Relaxed structures: Fm-3m LiF(100) on F-43m TiNiSn(100)

9 cells of LiF(100) on 4 of TiNiSn(100), with [01-1] along [01-1]; the film is strained by −0.9% and −0.9% in the plane and +0.9% along its normal. The learned potential PET-MAD placed the film on the substrate, for up to three pairs of terminations. DFT then relaxed up to 6 Å on each side of the interface, with the rest of the substrate held and the rest of the film rigid, and the same atoms of each slab alone.

The interface (81 F, 81 Li, 32 Ni, 32 Sn and 32 Ti atoms), relaxed in r2SCAN+rVV10:
258
Lattice="0 8.3341 0 -8.3341 0 0 0 0 56" pbc="T T F"
Ni -4.166 2.084 7.358
Ni -8.333 6.252 7.358
Sn -0.001 0.18 8.445
Sn -0.002 3.988 8.444
Sn -4.168 4.347 8.445
Sn -4.17 8.155 8.444
Ti -6.125 2.088 8.7
Ti -2.209 2.086 8.7
Ti -6.377 6.253 8.7
Ti -1.958 6.255 8.7
Ni -6.251 0 10.041
Ni -6.25 4.166 10.041
Ni -2.084 4.167 10.041
Ni -2.083 8.333 10.041
Ti 0 0.001 11.49
Sn -6.25 2.082 11.548
Sn -2.087 2.082 11.548
Ti -4.167 4.168 11.49
Ti 0 4.165 11.49
Sn -6.254 6.249 11.548
Sn -2.083 6.249 11.548
Ti -4.167 8.332 11.49
Ni -4.167 2.084 12.988
Ni 0 2.084 12.988
Ni -4.167 6.251 12.988
Ni 0 6.251 12.988
Sn -4.167 0 14.461
Sn 0 0 14.461
Ti -6.251 2.084 14.461
Ti -2.084 2.084 14.461
Sn -4.167 4.167 14.461
Sn 0 4.167 14.461
Ti -6.251 6.251 14.461
Ti -2.084 6.251 14.461
Ni -6.251 0 15.935
Ni -2.084 0 15.935
Ni -6.251 4.167 15.935
Ni -2.084 4.167 15.935
Ti -4.167 0 17.408
Ti 0 0 17.408
Sn -6.251 2.084 17.408
Sn -2.084 2.084 17.408
Ti -4.167 4.167 17.408
Ti 0 4.167 17.408
Sn -6.251 6.251 17.408
Sn -2.084 6.251 17.408
Ni -4.167 2.084 18.881
Ni 0 2.084 18.881
Ni -4.167 6.251 18.881
Ni 0 6.251 18.881
Sn -4.167 0 20.355
Sn 0 0 20.355
Ti -6.251 2.084 20.355
Ti -2.084 2.084 20.355
Sn -4.167 4.167 20.355
Sn 0 4.167 20.355
Ti -6.251 6.251 20.355
Ti -2.084 6.251 20.355
Ni -6.251 0 21.828
Ni -2.084 0 21.828
Ni -6.251 4.167 21.828
Ni -2.084 4.167 21.828
Ti -4.167 0 23.301
Ti 0 0 23.301
Sn -6.251 2.084 23.301
Sn -2.084 2.084 23.301
Ti -4.167 4.167 23.301
Ti 0 4.167 23.301
Sn -6.251 6.251 23.301
Sn -2.084 6.251 23.301
Ni -4.167 2.084 24.774
Ni 0 2.084 24.774
Ni -4.167 6.251 24.774
Ni 0 6.251 24.774
Sn -4.177 0.008 26.229
Sn -8.33 4.176 26.218
Sn -4.175 4.159 26.218
Sn -8.328 8.327 26.229
Ti -6.268 2.084 26.284
Ti -2.072 2.085 26.25
Ti -6.237 6.251 26.283
Ti -2.098 6.251 26.25
Ni -6.253 0.003 27.731
Ni -2.086 0.002 27.672
Ni -6.252 4.169 27.717
Ni -2.086 4.17 27.671
Ti -0.011 0.157 29.117
Ti -8.331 4.056 29.094
Ti -4.179 4.287 29.095
Ti -4.167 8.184 29.118
Sn -2.304 2.076 29.228
Sn -1.873 6.263 29.23
Sn -6.132 2.081 29.354
Sn -6.379 6.259 29.353
Ni -0.147 2.213 30.507
Ni -4.033 6.13 30.512
Li -2.141 1.422 32.549
F -0.619 2.816 32.473
F -3.579 5.622 32.488
F -3.518 0.033 32.579
F -0.677 0.074 32.578
Li -4.883 1.466 32.614
Li -2.095 4.217 32.585
Li -7.649 6.974 32.63
Li -2.057 7.021 32.554
F -6.266 0.053 32.744
F -3.478 2.861 32.667
Li -7.606 4.243 32.733
Li -4.932 4.197 32.736
F -0.722 5.583 32.675
Li -7.546 1.404 32.795
F -6.25 2.841 32.791
F -6.285 5.602 32.794
Li -4.983 7.039 32.787
Li -0.721 0.047 34.645
Li -3.481 0.064 34.643
F -2.084 1.445 34.62
Li -3.482 2.827 34.638
F -2.101 4.221 34.631
Li -0.723 5.616 34.639
F -2.117 7 34.623
Li -6.266 0.054 34.702
F -7.673 1.446 34.699
F -4.859 1.437 34.693
Li -6.249 2.833 34.709
Li -0.719 2.83 34.7
F -7.681 4.206 34.703
F -4.856 4.237 34.705
Li -6.287 5.611 34.709
Li -3.484 5.612 34.697
F -7.677 7.008 34.694
F -4.863 6.998 34.699
F -6.269 0.056 36.684
F -3.481 0.055 36.673
F -0.723 0.056 36.673
Li -7.662 1.44 36.686
Li -4.869 1.444 36.675
Li -2.105 1.441 36.679
F -6.267 2.833 36.685
F -3.48 2.833 36.675
F -0.722 2.831 36.677
Li -7.665 4.224 36.683
Li -4.873 4.221 36.684
Li -2.103 4.222 36.679
F -6.271 5.613 36.685
F -3.482 5.614 36.678
F -0.724 5.612 36.675
Li -7.669 7.002 36.677
Li -4.876 7.005 36.686
Li -2.1 7.004 36.678
Li -6.27 0.056 38.68
Li -3.492 0.056 38.68
Li -0.714 0.056 38.68
F -7.659 1.445 38.68
F -4.881 1.445 38.68
F -2.103 1.445 38.68
Li -6.27 2.834 38.68
Li -3.492 2.834 38.68
Li -0.714 2.834 38.68
F -7.659 4.223 38.68
F -4.881 4.223 38.68
F -2.103 4.223 38.68
Li -6.27 5.612 38.68
Li -3.492 5.612 38.68
Li -0.714 5.612 38.68
F -7.659 7.002 38.68
F -4.881 7.002 38.68
F -2.103 7.002 38.68
F -6.27 0.056 40.68
F -3.492 0.056 40.68
F -0.714 0.056 40.68
Li -7.659 1.445 40.68
Li -4.881 1.445 40.68
Li -2.103 1.445 40.68
F -6.27 2.834 40.68
F -3.492 2.834 40.68
F -0.714 2.834 40.68
Li -7.659 4.223 40.68
Li -4.881 4.223 40.68
Li -2.103 4.223 40.68
F -6.27 5.612 40.68
F -3.492 5.612 40.68
F -0.714 5.612 40.68
Li -7.659 7.002 40.68
Li -4.881 7.002 40.68
Li -2.103 7.002 40.68
Li -6.27 0.056 42.681
Li -3.492 0.056 42.681
Li -0.714 0.056 42.681
F -7.659 1.445 42.681
F -4.881 1.445 42.681
F -2.103 1.445 42.681
Li -6.27 2.834 42.681
Li -3.492 2.834 42.681
Li -0.714 2.834 42.681
F -7.659 4.223 42.681
F -4.881 4.223 42.681
F -2.103 4.223 42.681
Li -6.27 5.612 42.681
Li -3.492 5.612 42.681
Li -0.714 5.612 42.681
F -7.659 7.002 42.681
F -4.881 7.002 42.681
F -2.103 7.002 42.681
F -6.27 0.056 44.681
F -3.492 0.056 44.681
F -0.714 0.056 44.681
Li -7.659 1.445 44.681
Li -4.881 1.445 44.681
Li -2.103 1.445 44.681
F -6.27 2.834 44.681
F -3.492 2.834 44.681
F -0.714 2.834 44.681
Li -7.659 4.223 44.681
Li -4.881 4.223 44.681
Li -2.103 4.223 44.681
F -6.27 5.612 44.681
F -3.492 5.612 44.681
F -0.714 5.612 44.681
Li -7.659 7.002 44.681
Li -4.881 7.002 44.681
Li -2.103 7.002 44.681
Li -6.266 0.057 46.694
Li -3.488 0.057 46.694
Li -0.71 0.057 46.694
F -7.656 1.445 46.684
F -4.878 1.445 46.684
F -2.1 1.445 46.684
Li -6.266 2.835 46.694
Li -3.488 2.835 46.694
Li -0.71 2.835 46.694
F -7.656 4.223 46.684
F -4.878 4.223 46.684
F -2.1 4.223 46.684
Li -6.266 5.613 46.694
Li -3.488 5.613 46.694
Li -0.71 5.613 46.694
F -7.656 7.001 46.684
F -4.878 7.001 46.684
F -2.1 7.001 46.684
Li -7.657 1.444 48.64
Li -4.879 1.444 48.64
Li -2.101 1.444 48.64
Li -7.657 4.222 48.64
Li -4.879 4.222 48.64
Li -2.101 4.222 48.64
Li -7.657 7 48.64
Li -4.879 7 48.64
Li -2.101 7 48.64
F -6.265 0.056 48.722
F -3.487 0.056 48.722
F -0.709 0.056 48.722
F -6.265 2.834 48.722
F -3.487 2.834 48.722
F -0.709 2.834 48.722
F -6.265 5.612 48.722
F -3.487 5.612 48.722
F -0.709 5.612 48.722

The strained slab of Fm-3m LiF(100) alone (81 F and 81 Li atoms), relaxed in r2SCAN+rVV10:
162
Lattice="0 8.3341 0 -8.3341 0 0 0 0 30.24" pbc="T T F"
F -6.277 0.062 7.092
F -3.499 0.062 7.092
F -0.721 0.063 7.092
F -6.278 2.841 7.092
F -3.5 2.841 7.092
F -0.722 2.841 7.092
F -6.277 5.619 7.093
F -3.499 5.618 7.092
F -0.721 5.619 7.092
Li -4.89 1.449 7.151
Li -2.111 1.45 7.151
Li -7.668 1.451 7.151
Li -7.668 4.23 7.151
Li -4.889 4.227 7.151
Li -2.112 4.229 7.151
Li -7.666 7.008 7.152
Li -4.888 7.007 7.152
Li -2.111 7.006 7.151
Li -6.278 0.062 9.109
Li -3.5 0.062 9.108
Li -0.723 0.064 9.104
F -7.667 1.452 9.117
F -4.889 1.452 9.117
F -2.111 1.452 9.117
Li -6.279 2.841 9.104
Li -3.501 2.84 9.103
Li -0.723 2.841 9.105
F -7.667 4.23 9.116
F -4.889 4.23 9.116
F -2.111 4.23 9.117
Li -6.279 5.619 9.103
Li -3.501 5.618 9.106
Li -0.722 5.619 9.105
F -7.667 7.008 9.117
F -4.889 7.008 9.117
F -2.111 7.008 9.117
F -6.279 0.064 11.117
F -3.501 0.064 11.118
F -0.723 0.064 11.118
Li -7.67 1.452 11.118
Li -4.891 1.454 11.118
Li -2.114 1.453 11.118
F -6.279 2.842 11.118
F -3.501 2.842 11.118
F -0.723 2.842 11.118
Li -7.67 4.231 11.118
Li -4.892 4.231 11.118
Li -2.113 4.23 11.117
F -6.279 5.62 11.118
F -3.501 5.62 11.118
F -0.723 5.62 11.118
Li -7.67 7.008 11.117
Li -4.892 7.008 11.118
Li -2.114 7.009 11.117
Li -6.281 0.064 13.12
Li -3.502 0.064 13.12
Li -0.724 0.064 13.12
F -7.67 1.453 13.12
F -4.891 1.453 13.12
F -2.113 1.453 13.12
Li -6.281 2.842 13.12
Li -3.502 2.842 13.12
Li -0.724 2.842 13.12
F -7.67 4.231 13.12
F -4.891 4.231 13.12
F -2.113 4.231 13.12
Li -6.281 5.62 13.12
Li -3.502 5.62 13.12
Li -0.724 5.62 13.12
F -7.67 7.01 13.12
F -4.891 7.01 13.12
F -2.113 7.01 13.12
F -6.281 0.064 15.121
F -3.502 0.064 15.121
F -0.724 0.064 15.121
Li -7.67 1.453 15.121
Li -4.891 1.453 15.121
Li -2.113 1.453 15.121
F -6.281 2.842 15.121
F -3.502 2.842 15.121
F -0.724 2.842 15.121
Li -7.67 4.231 15.121
Li -4.891 4.231 15.121
Li -2.113 4.231 15.121
F -6.281 5.62 15.121
F -3.502 5.62 15.121
F -0.724 5.62 15.121
Li -7.67 7.01 15.121
Li -4.891 7.01 15.121
Li -2.113 7.01 15.121
Li -6.281 0.064 17.121
Li -3.502 0.064 17.121
Li -0.724 0.064 17.121
F -7.67 1.453 17.121
F -4.891 1.453 17.121
F -2.113 1.453 17.121
Li -6.281 2.842 17.121
Li -3.502 2.842 17.121
Li -0.724 2.842 17.121
F -7.67 4.231 17.121
F -4.891 4.231 17.121
F -2.113 4.231 17.121
Li -6.281 5.62 17.121
Li -3.502 5.62 17.121
Li -0.724 5.62 17.121
F -7.67 7.01 17.121
F -4.891 7.01 17.121
F -2.113 7.01 17.121
F -6.281 0.064 19.122
F -3.502 0.064 19.122
F -0.724 0.064 19.122
Li -7.67 1.453 19.122
Li -4.891 1.453 19.122
Li -2.113 1.453 19.122
F -6.281 2.842 19.122
F -3.502 2.842 19.122
F -0.724 2.842 19.122
Li -7.67 4.231 19.122
Li -4.891 4.231 19.122
Li -2.113 4.231 19.122
F -6.281 5.62 19.122
F -3.502 5.62 19.122
F -0.724 5.62 19.122
Li -7.67 7.01 19.122
Li -4.891 7.01 19.122
Li -2.113 7.01 19.122
Li -6.277 0.065 21.134
Li -3.499 0.065 21.134
Li -0.721 0.065 21.134
F -7.667 1.453 21.125
F -4.889 1.453 21.125
F -2.111 1.453 21.125
Li -6.277 2.843 21.134
Li -3.499 2.843 21.134
Li -0.721 2.843 21.134
F -7.667 4.231 21.125
F -4.889 4.231 21.125
F -2.111 4.231 21.125
Li -6.277 5.621 21.134
Li -3.499 5.621 21.134
Li -0.721 5.621 21.134
F -7.667 7.009 21.125
F -4.889 7.009 21.125
F -2.111 7.009 21.125
Li -7.668 1.452 23.08
Li -4.889 1.452 23.08
Li -2.111 1.452 23.08
Li -7.668 4.23 23.08
Li -4.889 4.23 23.08
Li -2.111 4.23 23.08
Li -7.668 7.008 23.08
Li -4.889 7.008 23.08
Li -2.111 7.008 23.08
F -6.276 0.064 23.163
F -3.498 0.064 23.163
F -0.72 0.064 23.163
F -6.276 2.842 23.163
F -3.498 2.842 23.163
F -0.72 2.842 23.163
F -6.276 5.62 23.163
F -3.498 5.62 23.163
F -0.72 5.62 23.163
